Relaxed structures: Im-3m Ta(110) on I41/a BaAu2O4(112)

8 cells of Ta(110) on 1 of BaAu2O4(112), with [001] along [11-1]; the film is strained by +4.2% and −2.5% in the plane and −1.1% along its normal. The learned potential PET-MAD placed the film on the substrate, for up to three pairs of terminations. DFT then relaxed up to 6 Å on each side of the interface, with the rest of the substrate held and the rest of the film rigid, and the same atoms of each slab alone.

The interface (Au24Ba12O48Ta40), relaxed in r2SCAN+rVV10:
124
Lattice="6.8618 0 0 0 9.0873 0 0 0 44.8" pbc="T T F"
O 0.055 6.757 6.92
Au 1.648 5.747 7.496
O 6.171 2.382 7.717
O 1.965 8.831 7.661
Au 0.179 8.186 8.323
O 5.023 2.078 8.439
Ba 1.943 2.261 8.441
Ba 5.506 4.827 8.473
Au 3.586 8.091 8.544
O 2.947 4.792 8.711
O 5.401 7.433 9.18
O 0.325 0.555 9.715
Au 5.377 1.225 10.248
O 0.759 3.973 10.216
Au 1.961 5.579 10.328
O 3.03 7.257 10.387
O 3.497 1.804 10.733
O 5.119 4.174 11.216
Ba 1.711 0.013 11.939
Au 3.401 3.416 11.929
O 0.967 6.395 11.863
Ba 5.158 6.835 11.947
O 5.811 0.387 12.046
Au 6.822 3.396 11.95
O 1.691 2.657 12.688
O 3.298 5.09 13.056
O 3.808 8.541 13.634
Au 4.909 1.136 13.663
O 6.009 2.818 13.692
Au 1.478 5.68 13.663
O 6.519 6.269 14.27
O 1.265 8.702 14.638
O 3.976 1.886 15.274
Ba 1.267 2.272 15.365
Ba 4.697 4.544 15.365
Au 2.982 7.951 15.365
Au 6.413 7.951 15.365
O 1.988 4.929 15.457
O 4.699 7.201 16.093
O 6.306 0.546 16.461
O 6.817 3.997 17.039
Au 4.486 1.136 17.068
Au 1.056 5.68 17.068
O 2.156 7.362 17.097
O 2.666 1.726 17.675
O 4.273 4.158 18.043
O 0.123 6.43 18.679
Ba 0.844 0 18.77
Au 2.56 3.408 18.77
Au 5.991 3.408 18.77
Ba 4.275 6.816 18.77
O 4.997 0.386 18.861
O 0.846 2.657 19.497
O 2.453 5.09 19.866
O 2.964 8.541 20.444
Au 4.064 1.136 20.473
O 5.165 2.818 20.502
Au 0.633 5.68 20.473
O 5.675 6.269 21.079
O 0.42 8.702 21.448
O 3.058 1.915 21.985
Au 2.119 7.954 22.139
Au 5.556 7.957 22.147
Ba 0.445 2.29 22.184
Ba 3.9 4.463 22.282
O 1.192 4.918 22.274
O 3.835 7.18 22.826
O 5.422 0.555 23.283
Au 0.161 5.639 23.843
O 1.244 7.356 23.848
Au 3.594 1.155 23.959
O 6.104 3.884 24.093
O 1.748 1.605 24.654
O 5.877 6.425 25.288
Ba 3.384 7.261 25.329
Ba 6.732 9.012 25.329
O 2.987 4.633 25.547
Au 0.594 3.292 25.881
Au 3.273 1.753 26.531
Au 5.337 4.766 26.626
Ta 2.772 4.407 27.34
O 1.263 5.67 27.463
O 6.544 1.351 27.674
O 4.979 8.102 27.741
O 1.514 8.403 27.722
Ta 1.336 2.194 28.585
Ta 5.062 2.401 28.614
Ta 0.015 4.576 28.71
Ta 3.416 0.117 28.777
Ta 4.679 6.393 28.824
Ta 1.872 6.831 28.936
Ta 6.57 8.796 28.852
Ta 3.258 2.324 30.973
Ta 6.736 2.396 31.023
Ta 1.66 4.601 30.993
Ta 4.991 4.565 31.026
Ta 6.718 6.87 30.997
Ta 1.572 0.123 31.098
Ta 4.994 0.154 31.111
Ta 3.345 6.941 31.224
Ta 3.291 0.164 33.354
Ta 6.722 0.164 33.354
Ta 1.576 2.436 33.354
Ta 5.006 2.436 33.354
Ta 3.291 4.708 33.354
Ta 6.722 4.708 33.354
Ta 1.576 6.98 33.354
Ta 5.006 6.98 33.354
Ta 1.575 0.166 35.693
Ta 5.006 0.166 35.693
Ta 3.29 2.438 35.693
Ta 6.721 2.438 35.693
Ta 1.575 4.709 35.693
Ta 5.006 4.709 35.693
Ta 3.29 6.981 35.693
Ta 6.721 6.981 35.693
Ta 3.287 0.165 37.861
Ta 6.718 0.165 37.861
Ta 1.571 2.436 37.861
Ta 5.002 2.436 37.861
Ta 3.287 4.708 37.861
Ta 6.718 4.708 37.861
Ta 1.571 6.98 37.861
Ta 5.002 6.98 37.861

The strained slab of Im-3m Ta(110) alone (Ta40), relaxed in r2SCAN+rVV10:
40
Lattice="6.8618 0 0 0 9.0873 0 0 0 22.4" pbc="T T F"
Ta 3.276 0.151 6.715
Ta 6.71 0.151 6.715
Ta 1.563 2.424 6.715
Ta 4.993 2.423 6.715
Ta 3.279 4.695 6.715
Ta 6.708 4.695 6.715
Ta 1.562 6.966 6.715
Ta 4.994 6.967 6.715
Ta 1.563 0.151 8.902
Ta 4.994 0.151 8.901
Ta 3.278 2.423 8.902
Ta 6.709 2.423 8.901
Ta 1.563 4.695 8.901
Ta 4.994 4.695 8.902
Ta 3.278 6.966 8.901
Ta 6.709 6.966 8.901
Ta 3.278 0.151 11.2
Ta 6.709 0.151 11.2
Ta 1.563 2.422 11.2
Ta 4.994 2.422 11.2
Ta 3.278 4.694 11.2
Ta 6.709 4.694 11.2
Ta 1.563 6.966 11.2
Ta 4.994 6.966 11.2
Ta 1.562 0.152 13.539
Ta 4.993 0.152 13.539
Ta 3.278 2.424 13.539
Ta 6.709 2.424 13.539
Ta 1.562 4.696 13.539
Ta 4.993 4.696 13.539
Ta 3.278 6.967 13.539
Ta 6.709 6.967 13.539
Ta 3.274 0.151 15.708
Ta 6.705 0.151 15.708
Ta 1.559 2.423 15.708
Ta 4.99 2.423 15.708
Ta 3.274 4.694 15.708
Ta 6.705 4.694 15.708
Ta 1.559 6.966 15.708
Ta 4.99 6.966 15.708
